Relaxed structures from a DFT study of the fcc Cu(111) / Y-terminated CrB-type YSi(010) junction

They can include metastable forms and reference structures, such as a clean host or a free molecule. Learned potentials proposed many of the starting structures, and made any amorphous part.

The stack (30 Cu, 12 Si and 12 Y atoms), relaxed in r2SCAN under constraints:
54
Lattice="4.3321 0 0 0 7.6332 0 0 0 38" pbc="T T F"
Cu 1.337 0 6.5
Cu 3.503 1.272 6.5
Cu 1.337 2.544 6.5
Cu 3.503 3.817 6.5
Cu 1.337 5.089 6.5
Cu 3.503 6.361 6.5
Cu 2.803 0 8.568
Cu 0.636 1.272 8.568
Cu 2.803 2.544 8.568
Cu 0.636 3.817 8.568
Cu 2.803 5.089 8.568
Cu 0.636 6.361 8.568
Cu 2.108 1.275 10.597
Cu 2.109 3.797 10.599
Cu 2.11 6.351 10.59
Cu 4.257 2.539 10.67
Cu 4.237 5.093 10.668
Cu 4.237 7.616 10.663
Cu 1.455 2.529 12.643
Cu 1.441 5.068 12.561
Cu 1.438 7.621 12.556
Cu 3.58 1.229 12.791
Cu 3.584 3.827 12.794
Cu 3.537 6.345 12.995
Cu 1.117 6.347 14.543
Cu 0.995 1.188 14.625
Cu 0.996 3.864 14.632
Cu 3.14 2.525 14.874
Cu 3.187 0.032 15.403
Cu 3.188 5.017 15.393
Y 0.972 2.502 17.104
Y 0.981 6.321 17.178
Si 3.144 0.574 17.836
Si 3.144 4.434 17.828
Si 3.141 2.504 19.366
Si 3.141 6.319 19.445
Y 0.974 0.605 20.08
Y 0.974 4.402 20.079
Y 3.132 2.5 22.389
Y 3.132 6.317 22.412
Si 0.964 0.593 23.085
Si 0.965 4.406 23.084
Si 0.959 2.499 24.678
Si 0.959 6.316 24.678
Y 3.126 0.591 25.358
Y 3.126 4.407 25.358
Y 0.959 2.499 27.672
Y 0.959 6.316 27.672
Si 3.126 0.591 28.353
Si 3.126 4.407 28.353
Si 3.126 2.499 29.951
Si 3.126 6.316 29.951
Y 0.959 0.591 30.631
Y 0.959 4.407 30.631

The stack (30 Cu, 12 Si and 12 Y atoms), relaxed in r2SCAN under constraints:
54
Lattice="4.3321 0 0 0 7.6332 0 0 0 38" pbc="T T F"
Cu 1.337 0 6.5
Cu 3.503 1.272 6.5
Cu 1.337 2.544 6.5
Cu 3.503 3.817 6.5
Cu 1.337 5.089 6.5
Cu 3.503 6.361 6.5
Cu 2.803 0 8.568
Cu 0.636 1.272 8.568
Cu 2.803 2.544 8.568
Cu 0.636 3.817 8.568
Cu 2.803 5.089 8.568
Cu 0.636 6.361 8.568
Cu 2.126 1.266 10.574
Cu 2.128 3.82 10.588
Cu 2.127 6.343 10.588
Cu 4.25 0.005 10.679
Cu 4.252 2.529 10.676
Cu 4.271 5.085 10.684
Cu 1.494 2.531 12.54
Cu 1.494 7.62 12.537
Cu 1.513 5.074 12.62
Cu 3.641 3.772 12.834
Cu 3.642 6.378 12.836
Cu 3.605 1.258 13.054
Cu 1.279 1.257 14.538
Cu 1.171 3.741 14.622
Cu 1.171 6.412 14.616
Cu 3.319 5.075 14.925
Cu 3.36 2.583 15.402
Cu 3.364 7.568 15.415
Y 1.158 5.1 17.105
Y 1.167 1.28 17.179
Si 3.332 3.167 17.829
Si 3.331 7.028 17.837
Si 3.333 1.281 19.447
Si 3.333 5.097 19.366
Y 1.168 3.2 20.079
Y 1.168 6.995 20.08
Y 3.336 1.279 22.411
Y 3.336 5.097 22.389
Si 1.17 3.19 23.084
Si 1.17 7.002 23.085
Si 1.17 1.279 24.677
Si 1.17 5.096 24.677
Y 3.337 3.188 25.358
Y 3.337 7.004 25.358
Y 1.17 1.279 27.672
Y 1.17 5.096 27.672
Si 3.337 3.188 28.352
Si 3.337 7.004 28.352
Si 3.337 1.279 29.95
Si 3.337 5.096 29.95
Y 1.17 3.188 30.631
Y 1.17 7.004 30.631

The stack (27 Cu, 12 Si and 12 Y atoms), relaxed in r2SCAN under constraints:
51
Lattice="4.3321 0 0 0 7.6332 0 0 0 38" pbc="T T F"
Cu 1.337 0 6.5
Cu 3.503 1.272 6.5
Cu 1.337 2.544 6.5
Cu 3.503 3.817 6.5
Cu 1.337 5.089 6.5
Cu 3.503 6.361 6.5
Cu 2.803 0 8.568
Cu 0.636 1.272 8.568
Cu 2.803 2.544 8.568
Cu 0.636 3.817 8.568
Cu 2.803 5.089 8.568
Cu 0.636 6.361 8.568
Cu 4.282 2.551 10.572
Cu 4.281 5.078 10.6
Cu 4.284 7.603 10.573
Cu 2.075 1.263 10.654
Cu 2.086 3.815 10.705
Cu 2.087 6.343 10.706
Cu 3.669 1.251 12.5
Cu 3.674 3.807 12.609
Cu 3.677 6.329 12.611
Cu 1.486 2.511 12.903
Cu 1.488 7.625 12.906
Cu 1.492 5.067 13.056
Cu 3.575 0.063 14.55
Cu 3.578 2.438 14.546
Cu 3.588 5.065 14.675
Y 1.413 3.229 16.033
Y 1.411 6.887 16.034
Si 3.579 1.241 16.721
Si 3.579 5.058 16.96
Si 3.58 3.127 18.403
Si 3.58 6.988 18.406
Y 1.414 1.24 19.007
Y 1.414 5.057 19.067
Y 3.581 3.136 21.377
Y 3.582 6.972 21.378
Si 1.415 1.237 22.048
Si 1.415 5.054 22.064
Si 1.415 3.145 23.652
Si 1.415 6.962 23.652
Y 3.581 1.237 24.332
Y 3.581 5.054 24.332
Y 1.415 3.145 26.647
Y 1.415 6.962 26.647
Si 3.581 1.237 27.327
Si 3.581 5.054 27.327
Si 3.581 3.145 28.925
Si 3.581 6.962 28.925
Y 1.415 1.237 29.605
Y 1.415 5.054 29.605

The stack (30 Cu, 12 Si and 12 Y atoms), relaxed in r2SCAN under constraints:
54
Lattice="4.3321 0 0 0 7.6332 0 0 0 38" pbc="T T F"
Cu 1.337 0 6.5
Cu 3.503 1.272 6.5
Cu 1.337 2.544 6.5
Cu 3.503 3.817 6.5
Cu 1.337 5.089 6.5
Cu 3.503 6.361 6.5
Cu 2.803 0 8.568
Cu 0.636 1.272 8.568
Cu 2.803 2.544 8.568
Cu 0.636 3.817 8.568
Cu 2.803 5.089 8.568
Cu 0.636 6.361 8.568
Cu 2.121 1.276 10.59
Cu 2.121 3.799 10.591
Cu 2.121 6.355 10.578
Cu 4.264 2.54 10.68
Cu 4.244 5.093 10.673
Cu 4.246 7.617 10.674
Cu 1.472 5.077 12.54
Cu 1.474 7.619 12.543
Cu 1.49 2.53 12.625
Cu 3.62 1.227 12.824
Cu 3.621 3.834 12.822
Cu 3.582 6.346 13.047
Cu 1.249 6.345 14.54
Cu 1.152 1.192 14.622
Cu 1.152 3.867 14.62
Cu 3.299 2.53 14.911
Cu 3.34 0.038 15.405
Cu 3.343 5.022 15.412
Y 1.139 2.535 17.104
Y 1.147 6.351 17.179
Si 3.312 0.605 17.831
Si 3.312 4.465 17.835
Si 3.313 2.535 19.366
Si 3.314 6.352 19.447
Y 1.148 0.638 20.078
Y 1.148 4.433 20.079
Y 3.315 2.538 22.387
Y 3.314 6.354 22.409
Si 1.149 0.633 23.08
Si 1.149 4.445 23.081
Si 1.149 2.539 24.673
Si 1.149 6.356 24.673
Y 3.315 0.631 25.353
Y 3.315 4.447 25.353
Y 1.149 2.539 27.668
Y 1.149 6.356 27.668
Si 3.315 0.631 28.348
Si 3.315 4.447 28.348
Si 3.315 2.539 29.946
Si 3.315 6.356 29.946
Y 1.149 0.631 30.626
Y 1.149 4.447 30.626

The stack (29 Cu, 12 Si and 12 Y atoms), relaxed in r2SCAN under constraints:
53
Lattice="4.3321 0 0 0 7.6332 0 0 0 38" pbc="T T F"
Cu 1.337 0 6.5
Cu 3.503 1.272 6.5
Cu 1.337 2.544 6.5
Cu 3.503 3.817 6.5
Cu 1.337 5.089 6.5
Cu 3.503 6.361 6.5
Cu 2.803 0 8.568
Cu 0.636 1.272 8.568
Cu 2.803 2.544 8.568
Cu 0.636 3.817 8.568
Cu 2.803 5.089 8.568
Cu 0.636 6.361 8.568
Cu 2.134 1.267 10.631
Cu 2.091 3.796 10.6
Cu 4.247 5.084 10.609
Cu 2.092 6.37 10.6
Cu 4.278 0.021 10.673
Cu 4.277 2.513 10.67
Cu 3.525 3.78 12.649
Cu 1.385 5.079 12.592
Cu 3.528 6.375 12.648
Cu 1.462 0.045 12.688
Cu 1.456 2.479 12.693
Cu 3.633 1.262 13.009
Cu 0.659 3.751 14.522
Cu 0.66 6.421 14.52
Cu 2.817 5.083 14.694
Cu 2.819 2.621 15.011
Cu 2.82 7.544 15.017
Y 0.646 1.271 16.484
Y 0.641 5.091 16.861
Si 2.81 3.139 17.402
Si 2.809 7.04 17.407
Si 2.81 1.273 18.979
Si 2.809 5.089 18.979
Y 0.644 3.152 19.643
Y 0.644 7.027 19.644
Y 2.807 1.273 21.962
Y 2.807 5.089 21.965
Si 0.641 3.183 22.646
Si 0.641 6.996 22.646
Si 0.642 1.272 24.238
Si 0.642 5.089 24.238
Y 2.808 3.181 24.919
Y 2.808 6.997 24.919
Y 0.642 1.272 27.233
Y 0.642 5.089 27.233
Si 2.808 3.181 27.914
Si 2.808 6.997 27.914
Si 2.808 1.272 29.511
Si 2.808 5.089 29.511
Y 0.642 3.181 30.192
Y 0.642 6.997 30.192

The stack (28 Cu, 12 Si and 12 Y atoms), relaxed in r2SCAN under constraints:
52
Lattice="4.3321 0 0 0 7.6332 0 0 0 38" pbc="T T F"
Cu 1.337 0 6.5
Cu 3.503 1.272 6.5
Cu 1.337 2.544 6.5
Cu 3.503 3.817 6.5
Cu 1.337 5.089 6.5
Cu 3.503 6.361 6.5
Cu 2.803 0 8.568
Cu 0.636 1.272 8.568
Cu 2.803 2.544 8.568
Cu 0.636 3.817 8.568
Cu 2.803 5.089 8.568
Cu 0.636 6.361 8.568
Cu 2.076 1.265 10.588
Cu 4.262 2.56 10.609
Cu 2.118 3.835 10.638
Cu 2.119 6.329 10.638
Cu 4.263 7.604 10.608
Cu 4.289 5.082 10.687
Cu 3.526 1.258 12.568
Cu 1.401 2.592 12.625
Cu 1.398 7.559 12.628
Cu 3.586 3.82 12.778
Cu 3.585 6.332 12.78
Cu 1.401 5.075 12.859
Cu 0.657 1.264 14.441
Cu 2.832 0.044 14.681
Cu 2.83 2.482 14.679
Cu 2.901 5.08 14.849
Y 0.681 3.275 16.332
Y 0.683 6.884 16.331
Si 2.85 1.263 16.904
Si 2.85 5.08 17.176
Si 2.85 3.145 18.629
Si 2.851 7.014 18.629
Y 0.683 1.263 19.261
Y 0.684 5.08 19.311
Y 2.849 3.161 21.607
Y 2.849 6.998 21.607
Si 0.682 1.263 22.281
Si 0.683 5.079 22.296
Si 0.681 3.171 23.88
Si 0.681 6.988 23.88
Y 2.847 1.263 24.56
Y 2.847 5.079 24.56
Y 0.681 3.171 26.874
Y 0.681 6.988 26.874
Si 2.847 1.263 27.555
Si 2.847 5.079 27.555
Si 2.847 3.171 29.153
Si 2.847 6.988 29.153
Y 0.681 1.263 29.833
Y 0.681 5.079 29.833

One of the parted halves (30 Cu atoms), relaxed in r2SCAN with the first 12 atoms held:
30
Lattice="4.3321 0 0 0 7.6332 0 0 0 38" pbc="T T F"
Cu 1.337 0 6.5
Cu 3.503 1.272 6.5
Cu 1.337 2.544 6.5
Cu 3.503 3.817 6.5
Cu 1.337 5.089 6.5
Cu 3.503 6.361 6.5
Cu 2.803 0 8.568
Cu 0.636 1.272 8.568
Cu 2.803 2.544 8.568
Cu 0.636 3.817 8.568
Cu 2.803 5.089 8.568
Cu 0.636 6.361 8.568
Cu 2.105 1.267 10.628
Cu 4.271 2.539 10.628
Cu 2.105 3.812 10.628
Cu 4.27 5.084 10.627
Cu 2.105 6.356 10.627
Cu 4.272 7.627 10.627
Cu 3.573 1.261 12.691
Cu 1.408 2.533 12.691
Cu 3.573 3.806 12.691
Cu 1.407 5.079 12.691
Cu 3.574 6.35 12.69
Cu 1.407 7.623 12.69
Cu 0.703 1.267 14.738
Cu 2.869 2.539 14.739
Cu 0.703 3.811 14.739
Cu 2.87 5.083 14.739
Cu 0.704 6.356 14.739
Cu 2.869 7.628 14.738

One of the parted halves (12 Si and 12 Y atoms), relaxed in r2SCAN with the first 12 atoms held:
24
Lattice="4.3321 0 0 0 7.6332 0 0 0 38" pbc="T T F"
Si 1.415 3.145 23.652
Si 1.415 6.962 23.652
Y 3.581 1.237 24.332
Y 3.581 5.054 24.332
Y 1.415 3.145 26.647
Y 1.415 6.962 26.647
Si 3.581 1.237 27.327
Si 3.581 5.054 27.327
Si 3.581 3.145 28.925
Si 3.581 6.962 28.925
Y 1.415 1.237 29.605
Y 1.415 5.054 29.605
Y 1.416 3.147 16.196
Y 1.416 6.962 16.194
Si 3.582 1.238 16.754
Si 3.582 5.056 16.758
Si 3.582 3.147 18.377
Si 3.582 6.964 18.379
Y 1.416 1.239 19.059
Y 1.417 5.056 19.06
Y 3.582 3.145 21.376
Y 3.582 6.962 21.376
Si 1.416 1.236 22.063
Si 1.416 5.053 22.063
